Relaxed structures from a DFT study of a free-standing 1.24 nm thick (100) film of CoSi2 (Fm-3m); 9 atomic layers, both faces Si-terminated, with 7.1 F atoms/nm² adsorbed in an ordered layer on the top face

They can include metastable forms, forms that only their symmetry keeps from distorting, and reference structures, such as a clean host or a free molecule. Many lattices were held, and may come from another functional.

A film (4 Co, 1 F and 10 Si atoms), relaxed in PBEsol:
15
Lattice="3.757 0 0 0 3.757 0 0 0 25.6" pbc="T T F"
Si 1.888 0.005 7.484
Si 0.007 1.885 7.484
Co 1.885 1.884 8.793
Si 1.878 0.005 10.125
Si 0.005 1.884 10.124
Co 3.756 0.007 11.439
Si 1.875 0.006 12.781
Si 3.752 1.884 12.781
Co 1.872 1.884 14.106
Si 1.87 0.008 15.44
Si 3.749 1.881 15.441
Co 3.749 0.003 16.763
F 1.859 1.913 17.501
Si 1.877 0.006 18.159
Si 3.746 1.852 18.158

A film (4 Co, 1 F and 10 Si atoms), relaxed in PBEsol:
15
Lattice="3.757 0 0 0 3.757 0 0 0 25.6" pbc="T T F"
Si 1.886 0.004 7.482
Si 0.009 1.883 7.479
Co 1.887 1.883 8.789
Si 1.893 0.004 10.118
Si 0.01 1.883 10.115
Co 0.016 0.004 11.439
Si 1.896 0.004 12.781
Si 0.018 1.883 12.789
Co 1.899 1.883 14.128
Si 0.028 1.883 15.446
Si 1.888 0.004 15.459
Co 0.011 0.004 16.838
Si 1.857 0.004 17.983
Si 3.447 1.883 18.171
F 0.118 1.883 19.744

A film (4 Co, 1 F and 10 Si atoms), relaxed in r2SCAN:
15
Lattice="3.757 0 0 0 3.757 0 0 0 25.6" pbc="T T F"
Si 1.894 0.004 7.497
Si 0.013 1.883 7.503
Co 1.892 1.883 8.795
Si 1.896 0.004 10.128
Si 0.014 1.883 10.132
Co 0.02 0.004 11.447
Si 1.899 0.004 12.787
Si 0.02 1.883 12.792
Co 1.901 1.883 14.127
Si 1.891 0.004 15.441
Si 0.03 1.883 15.447
Co 0.015 0.004 16.829
Si 1.862 0.004 17.951
Si 3.402 1.883 18.167
F 0.113 1.883 19.718
